Relaxed surfaces of V4Al2CN (P-3m1)

Miller indices refer to the conventional cell with roughly a = 2.9 Å, c = 13.0 Å. A slab's termination, or an adsorbate's site, needn't be the most stable one. Unless it was free, the lattice is the bulk crystal's, which may come from another functional.

A (10-10) slab (6 Al, 3 C, 3 N and 12 V atoms), relaxed in RPBE:
24
Lattice="2.908 0 0 0 13.2022 0 0 0 22.9548" pbc="T T F"
Al 1.454 9.864 7.399
V 0 7.75 8.33
V 0 12.006 8.312
C 1.454 0.059 8.825
N 1.454 6.545 8.839
V 0 1.05 9.79
V 0 5.58 9.817
Al 0 9.875 9.933
Al 1.454 3.323 10.497
V 1.454 7.707 10.632
V 1.454 12.068 10.646
C 0 0 11.477
N 0 6.601 11.477
V 1.454 1.135 12.309
V 1.454 5.495 12.323
Al 1.454 9.879 12.457
Al 0 3.327 13.022
V 0 7.622 13.137
V 0 12.153 13.165
N 1.454 6.657 14.116
C 1.454 13.143 14.13
V 0 1.197 14.643
V 0 5.453 14.625
Al 1.454 3.338 15.556

A (10-10) slab with CO added as an adsorbate (12 Al, 7 C, 6 N, 1 O and 24 V atoms), relaxed in RPBE with the first 26 atoms held:
50
Lattice="5.8161 0 0 0 13.2022 0 0 0 22.9548" pbc="T T F"
Al 1.454 9.864 6.149
Al 4.362 9.864 6.149
V 0 7.75 7.08
V 2.908 7.75 7.08
V 0 12.006 7.062
V 2.908 12.006 7.062
C 1.454 0.059 7.575
C 4.362 0.059 7.575
N 1.454 6.545 7.589
N 4.362 6.545 7.589
V 0 1.05 8.54
V 2.908 1.05 8.54
V 0 5.58 8.567
V 2.908 5.58 8.567
Al 0 9.875 8.683
Al 2.908 9.875 8.683
Al 1.454 3.323 9.247
Al 4.362 3.323 9.247
V 1.454 7.707 9.382
V 4.362 7.707 9.382
V 1.454 12.068 9.396
V 4.362 12.068 9.396
C 0 0 10.227
C 2.908 0 10.227
N 0 6.601 10.227
N 2.908 6.601 10.227
V 1.463 1.134 11.048
V 4.353 1.134 11.048
V 1.451 5.49 11.076
V 4.365 5.49 11.076
Al 1.452 9.881 11.206
Al 4.364 9.881 11.206
Al 0 3.295 11.79
Al 2.908 3.324 11.762
V 0 7.626 11.883
V 2.908 7.623 11.884
V 0 12.171 11.928
V 2.908 12.15 11.915
N 1.454 6.66 12.863
N 4.361 6.66 12.863
C 1.452 13.149 12.871
C 4.364 13.148 12.871
V 2.908 1.19 13.381
V 0 5.456 13.37
V 2.907 5.455 13.383
V 0 1.183 13.525
Al 1.455 3.356 14.281
Al 4.361 3.356 14.28
C 5.814 0.98 15.505
O 5.813 0.79 16.657

A (10-10) slab with CO added as an adsorbate (12 Al, 7 C, 6 N, 1 O and 24 V atoms), relaxed in RPBE with the first 26 atoms held:
50
Lattice="5.8161 0 0 0 13.2022 0 0 0 22.9548" pbc="T T F"
Al 1.454 9.864 6.149
Al 4.362 9.864 6.149
V 0 7.75 7.08
V 2.908 7.75 7.08
V 0 12.006 7.062
V 2.908 12.006 7.062
C 1.454 0.059 7.575
C 4.362 0.059 7.575
N 1.454 6.545 7.589
N 4.362 6.545 7.589
V 0 1.05 8.54
V 2.908 1.05 8.54
V 0 5.58 8.567
V 2.908 5.58 8.567
Al 0 9.875 8.683
Al 2.908 9.875 8.683
Al 1.454 3.323 9.247
Al 4.362 3.323 9.247
V 1.454 7.707 9.382
V 4.362 7.707 9.382
V 1.454 12.068 9.396
V 4.362 12.068 9.396
C 0 0 10.227
C 2.908 0 10.227
N 0 6.601 10.227
N 2.908 6.601 10.227
V 1.458 1.125 11.064
V 4.353 1.135 11.052
V 1.457 5.491 11.081
V 4.367 5.485 11.086
Al 1.448 9.885 11.204
Al 4.359 9.877 11.192
Al 0.01 3.295 11.782
Al 2.903 3.288 11.79
V 2.899 7.627 11.88
V 5.809 7.632 11.878
V 2.918 12.152 11.916
V 5.799 12.163 11.915
C 1.456 13.107 12.801
N 1.445 6.672 12.864
N 4.343 6.675 12.863
C 4.365 13.164 12.881
V 2.892 5.459 13.384
V 5.793 5.483 13.365
V 2.879 1.128 13.528
V 0.065 1.178 13.545
Al 1.382 3.433 14.257
Al 4.369 3.356 14.267
C 1.271 1.101 15.045
O 2.289 0.815 15.677
